Relaxed structures from a DFT study of the reaction NH3(g) → NH2* + H* (dissociative adsorption) at the two atoms of one dimer (bare Ge and bare Ge) on clean Si(001)-2×1

They can include metastable forms and reference structures, such as a clean host or a free molecule. Learned potentials proposed many of the starting structures, and made any amorphous part.

A slab (Ge2H35NSi110), relaxed in r2SCAN+rVV10 with the first 64 atoms held:
148
Lattice="15.3748 0 0 0 15.3748 0 0 0 25" pbc="T T F"
H 1.922 0.789 6
H 5.766 0.789 6
H 9.609 0.789 6
H 13.453 0.789 6
H 1.922 3.055 6
H 5.766 3.055 6
H 9.609 3.055 6
H 13.453 3.055 6
H 1.922 4.633 6
H 5.766 4.633 6
H 9.609 4.633 6
H 13.453 4.633 6
H 1.922 6.899 6
H 5.766 6.899 6
H 9.609 6.899 6
H 13.453 6.899 6
H 1.922 8.476 6
H 5.766 8.476 6
H 9.609 8.476 6
H 13.453 8.476 6
H 1.922 10.742 6
H 5.766 10.742 6
H 9.609 10.742 6
H 13.453 10.742 6
H 1.922 12.32 6
H 5.766 12.32 6
H 9.609 12.32 6
H 13.453 12.32 6
H 1.922 14.586 6
H 5.766 14.586 6
H 9.609 14.586 6
H 13.453 14.586 6
Si 1.922 1.922 6.968
Si 5.766 1.922 6.968
Si 9.609 1.922 6.968
Si 13.453 1.922 6.968
Si 1.922 5.766 6.968
Si 5.766 5.766 6.968
Si 9.609 5.766 6.968
Si 13.453 5.766 6.968
Si 1.922 9.609 6.968
Si 5.766 9.609 6.968
Si 9.609 9.609 6.968
Si 13.453 9.609 6.968
Si 1.922 13.453 6.968
Si 5.766 13.453 6.968
Si 9.609 13.453 6.968
Si 13.453 13.453 6.968
Si 0 1.922 8.327
Si 3.844 1.922 8.327
Si 7.687 1.922 8.327
Si 11.531 1.922 8.327
Si 0 5.766 8.327
Si 3.844 5.766 8.327
Si 7.687 5.766 8.327
Si 11.531 5.766 8.327
Si 0 9.609 8.327
Si 3.844 9.609 8.327
Si 7.687 9.609 8.327
Si 11.531 9.609 8.327
Si 0 13.453 8.327
Si 3.844 13.453 8.327
Si 7.687 13.453 8.327
Si 11.531 13.453 8.327
Si 3.91 -0.001 9.683
Si 7.667 0.002 9.683
Si 11.591 0 9.681
Si 15.36 0.001 9.684
Si 3.862 3.843 9.684
Si 7.633 3.845 9.69
Si 11.546 3.845 9.687
Si 15.312 3.843 9.68
Si 3.911 7.688 9.684
Si 7.668 7.686 9.686
Si 11.588 7.687 9.684
Si 15.357 7.687 9.685
Si 3.862 11.532 9.682
Si 7.625 11.529 9.684
Si 11.542 11.53 9.686
Si 15.311 11.532 9.676
Si 1.955 0 10.94
Si 9.633 0 10.937
Si 1.892 3.843 10.938
Si 1.954 7.688 10.939
Si 9.631 7.69 10.946
Si 1.891 11.532 10.932
Si 9.586 3.851 10.963
Si 9.576 11.521 10.951
Si 13.481 0.002 11.134
Si 5.739 3.84 11.14
Si 13.426 3.84 11.138
Si 5.795 7.691 11.148
Si 13.478 7.686 11.138
Si 5.736 11.534 11.138
Si 13.428 11.533 11.13
Si 5.794 15.371 11.146
Si 1.923 1.922 12.267
Si 9.619 1.916 12.275
Si 1.922 5.765 12.265
Si 9.624 5.781 12.289
Si 1.922 9.613 12.261
Si 9.618 9.596 12.28
Si 1.922 13.45 12.263
Si 9.605 13.457 12.254
Si 13.452 1.92 12.547
Si 5.764 5.761 12.548
Si 13.453 5.761 12.543
Si 13.446 9.613 12.534
Si 13.446 13.455 12.535
Si 5.771 1.919 12.552
Si 5.77 9.62 12.552
Si 5.774 13.448 12.557
Si 3.741 1.816 13.802
Si 11.434 1.803 13.816
Si 0.105 2.028 13.8
Si 7.801 2.015 13.804
Si 7.79 5.641 13.795
Si 0.104 5.656 13.797
Si 3.737 5.872 13.799
Si 11.447 5.876 13.824
Si 3.734 9.511 13.802
Si 11.421 9.532 13.781
Si 0.098 9.715 13.784
Si 7.795 9.764 13.804
Si 0.098 13.348 13.787
Si 7.806 13.332 13.809
Si 11.401 13.535 13.75
Si 3.736 13.554 13.804
Si 2.849 3.843 14.533
Si 10.556 3.842 14.53
Si 0.985 7.688 14.526
Si 0.989 15.373 14.529
Si 8.684 15.358 14.527
Ge 8.637 7.704 14.634
Si 2.841 11.533 14.555
Si 10.703 11.537 14.771
Si 8.334 3.834 15.242
Si 10.911 15.34 15.24
Si 0.626 3.843 15.259
Si 3.208 7.69 15.252
Si 0.597 11.53 15.255
Si 8.348 11.543 15.291
Si 3.21 15.373 15.255
Ge 11.024 7.712 15.408
H 12.588 11.555 16.43
N 11.572 11.584 16.521
H 11.325 12.445 17.01
H 11.283 10.793 17.095

A slab (Ge2H35NSi110), relaxed in r2SCAN+rVV10 with the first 64 atoms held:
148
Lattice="15.3748 0 0 0 15.3748 0 0 0 25" pbc="T T F"
H 1.922 0.789 6
H 5.766 0.789 6
H 9.609 0.789 6
H 13.453 0.789 6
H 1.922 3.055 6
H 5.766 3.055 6
H 9.609 3.055 6
H 13.453 3.055 6
H 1.922 4.633 6
H 5.766 4.633 6
H 9.609 4.633 6
H 13.453 4.633 6
H 1.922 6.899 6
H 5.766 6.899 6
H 9.609 6.899 6
H 13.453 6.899 6
H 1.922 8.476 6
H 5.766 8.476 6
H 9.609 8.476 6
H 13.453 8.476 6
H 1.922 10.742 6
H 5.766 10.742 6
H 9.609 10.742 6
H 13.453 10.742 6
H 1.922 12.32 6
H 5.766 12.32 6
H 9.609 12.32 6
H 13.453 12.32 6
H 1.922 14.586 6
H 5.766 14.586 6
H 9.609 14.586 6
H 13.453 14.586 6
Si 1.922 1.922 6.968
Si 5.766 1.922 6.968
Si 9.609 1.922 6.968
Si 13.453 1.922 6.968
Si 1.922 5.766 6.968
Si 5.766 5.766 6.968
Si 9.609 5.766 6.968
Si 13.453 5.766 6.968
Si 1.922 9.609 6.968
Si 5.766 9.609 6.968
Si 9.609 9.609 6.968
Si 13.453 9.609 6.968
Si 1.922 13.453 6.968
Si 5.766 13.453 6.968
Si 9.609 13.453 6.968
Si 13.453 13.453 6.968
Si 0 1.922 8.327
Si 3.844 1.922 8.327
Si 7.687 1.922 8.327
Si 11.531 1.922 8.327
Si 0 5.766 8.327
Si 3.844 5.766 8.327
Si 7.687 5.766 8.327
Si 11.531 5.766 8.327
Si 0 9.609 8.327
Si 3.844 9.609 8.327
Si 7.687 9.609 8.327
Si 11.531 9.609 8.327
Si 0 13.453 8.327
Si 3.844 13.453 8.327
Si 7.687 13.453 8.327
Si 11.531 13.453 8.327
Si 3.91 -0.001 9.683
Si 7.667 0.002 9.683
Si 11.59 0 9.681
Si 15.359 0.001 9.684
Si 3.862 3.843 9.684
Si 7.633 3.845 9.69
Si 11.546 3.845 9.687
Si 15.311 3.842 9.68
Si 3.91 7.688 9.684
Si 7.669 7.686 9.685
Si 11.588 7.687 9.684
Si 15.356 7.687 9.685
Si 3.862 11.532 9.682
Si 7.626 11.529 9.684
Si 11.542 11.53 9.686
Si 15.31 11.532 9.676
Si 1.955 0 10.94
Si 9.633 0 10.937
Si 1.891 3.843 10.938
Si 1.954 7.688 10.939
Si 9.631 7.69 10.946
Si 1.89 11.532 10.932
Si 9.587 3.851 10.963
Si 9.576 11.521 10.952
Si 13.481 0.002 11.134
Si 5.739 3.84 11.14
Si 13.426 3.841 11.138
Si 5.795 7.691 11.147
Si 13.478 7.687 11.139
Si 5.736 11.534 11.138
Si 13.428 11.532 11.13
Si 5.794 15.371 11.146
Si 1.923 1.922 12.267
Si 9.62 1.916 12.275
Si 1.922 5.765 12.265
Si 9.622 5.781 12.289
Si 1.922 9.613 12.262
Si 9.615 9.596 12.281
Si 1.922 13.449 12.262
Si 9.605 13.456 12.254
Si 13.452 1.92 12.547
Si 5.766 5.762 12.547
Si 13.452 5.76 12.544
Si 13.444 9.614 12.536
Si 13.446 13.455 12.534
Si 5.771 1.919 12.552
Si 5.771 9.62 12.551
Si 5.774 13.448 12.557
Si 3.741 1.817 13.803
Si 11.434 1.803 13.816
Si 0.104 2.028 13.799
Si 7.801 2.015 13.805
Si 7.791 5.641 13.796
Si 0.103 5.656 13.797
Si 3.738 5.87 13.799
Si 11.445 5.876 13.823
Si 3.735 9.513 13.802
Si 11.42 9.531 13.781
Si 0.098 9.715 13.784
Si 7.795 9.763 13.806
Si 0.098 13.347 13.786
Si 7.806 13.332 13.81
Si 11.402 13.534 13.75
Si 3.735 13.554 13.803
Si 2.848 3.843 14.533
Si 10.558 3.842 14.532
Si 0.987 7.688 14.523
Si 0.988 15.373 14.527
Si 8.685 15.358 14.527
Ge 8.634 7.704 14.641
Si 2.841 11.533 14.555
Si 10.703 11.537 14.772
Si 8.335 3.834 15.243
Si 3.209 7.69 15.248
Si 10.911 15.34 15.24
Si 0.623 3.843 15.259
Si 0.596 11.53 15.255
Si 8.348 11.543 15.292
Si 3.209 15.373 15.254
Ge 11.022 7.712 15.408
H 12.588 11.541 16.432
N 11.571 11.586 16.521
H 11.338 12.455 17.002
H 11.269 10.805 17.102

A slab (Ge2H35NSi110), relaxed in r2SCAN+rVV10 with the first 64 atoms held:
148
Lattice="15.3748 0 0 0 15.3748 0 0 0 25" pbc="T T F"
H 1.922 0.789 6
H 5.766 0.789 6
H 9.609 0.789 6
H 13.453 0.789 6
H 1.922 3.055 6
H 5.766 3.055 6
H 9.609 3.055 6
H 13.453 3.055 6
H 1.922 4.633 6
H 5.766 4.633 6
H 9.609 4.633 6
H 13.453 4.633 6
H 1.922 6.899 6
H 5.766 6.899 6
H 9.609 6.899 6
H 13.453 6.899 6
H 1.922 8.476 6
H 5.766 8.476 6
H 9.609 8.476 6
H 13.453 8.476 6
H 1.922 10.742 6
H 5.766 10.742 6
H 9.609 10.742 6
H 13.453 10.742 6
H 1.922 12.32 6
H 5.766 12.32 6
H 9.609 12.32 6
H 13.453 12.32 6
H 1.922 14.586 6
H 5.766 14.586 6
H 9.609 14.586 6
H 13.453 14.586 6
Si 1.922 1.922 6.968
Si 5.766 1.922 6.968
Si 9.609 1.922 6.968
Si 13.453 1.922 6.968
Si 1.922 5.766 6.968
Si 5.766 5.766 6.968
Si 9.609 5.766 6.968
Si 13.453 5.766 6.968
Si 1.922 9.609 6.968
Si 5.766 9.609 6.968
Si 9.609 9.609 6.968
Si 13.453 9.609 6.968
Si 1.922 13.453 6.968
Si 5.766 13.453 6.968
Si 9.609 13.453 6.968
Si 13.453 13.453 6.968
Si 0 1.922 8.327
Si 3.844 1.922 8.327
Si 7.687 1.922 8.327
Si 11.531 1.922 8.327
Si 0 5.766 8.327
Si 3.844 5.766 8.327
Si 7.687 5.766 8.327
Si 11.531 5.766 8.327
Si 0 9.609 8.327
Si 3.844 9.609 8.327
Si 7.687 9.609 8.327
Si 11.531 9.609 8.327
Si 0 13.453 8.327
Si 3.844 13.453 8.327
Si 7.687 13.453 8.327
Si 11.531 13.453 8.327
Si 3.903 0.002 9.677
Si 7.674 0.002 9.684
Si 11.589 0 9.688
Si 15.35 -0.001 9.688
Si 3.862 3.843 9.686
Si 7.63 3.846 9.686
Si 11.546 3.845 9.688
Si 15.314 3.843 9.679
Si 3.902 7.685 9.677
Si 7.671 7.685 9.682
Si 11.587 7.688 9.689
Si 15.348 7.688 9.687
Si 3.859 11.532 9.683
Si 7.639 11.529 9.682
Si 11.559 11.529 9.682
Si 15.312 11.532 9.68
Si 1.95 0 10.935
Si 1.892 3.843 10.941
Si 1.948 7.687 10.934
Si 1.891 11.531 10.941
Si 9.594 11.523 10.943
Si 9.634 -0.001 10.954
Si 9.58 3.854 10.958
Si 9.628 7.69 10.952
Si 5.791 0.01 11.128
Si 5.741 3.841 11.142
Si 13.43 3.841 11.135
Si 5.79 7.677 11.128
Si 5.745 11.532 11.126
Si 13.436 11.531 11.143
Si 13.473 7.696 11.153
Si 13.475 15.364 11.152
Si 1.927 1.92 12.266
Si 9.617 1.926 12.276
Si 1.923 5.768 12.264
Si 9.623 5.778 12.291
Si 1.92 9.607 12.264
Si 9.678 9.607 12.273
Si 9.674 13.443 12.263
Si 1.921 13.456 12.266
Si 13.459 1.922 12.545
Si 13.457 5.758 12.541
Si 5.749 9.605 12.52
Si 5.752 13.46 12.523
Si 5.772 1.92 12.554
Si 5.765 5.764 12.551
Si 13.431 9.619 12.562
Si 13.433 13.445 12.566
Si 7.794 9.635 13.733
Si 7.801 13.44 13.733
Si 3.742 1.814 13.803
Si 11.439 1.828 13.808
Si 0.111 2.025 13.801
Si 7.8 2.036 13.812
Si 7.79 5.63 13.805
Si 0.108 5.656 13.799
Si 3.737 5.874 13.8
Si 11.45 5.865 13.819
Si 3.738 9.495 13.795
Si 11.419 9.643 13.836
Si 0.1 9.716 13.794
Si 0.101 13.344 13.799
Si 11.41 13.41 13.832
Si 3.739 13.569 13.798
Si 8.746 0.04 14.526
Si 2.848 3.843 14.529
Si 10.546 3.848 14.53
Si 0.987 7.689 14.534
Si 2.861 11.532 14.521
Si 0.992 15.369 14.538
Ge 8.736 7.642 14.642
Si 8.687 11.536 14.794
Si 0.645 11.528 15.249
Si 11.005 11.527 15.231
Si 10.948 15.332 15.179
Si 3.222 0.002 15.268
Si 0.628 3.842 15.261
Si 8.319 3.838 15.264
Si 3.217 7.686 15.264
Ge 11.096 7.735 15.381
H 6.853 11.524 16.56
N 7.871 11.553 16.581
H 8.21 10.757 17.118
H 8.162 12.396 17.074
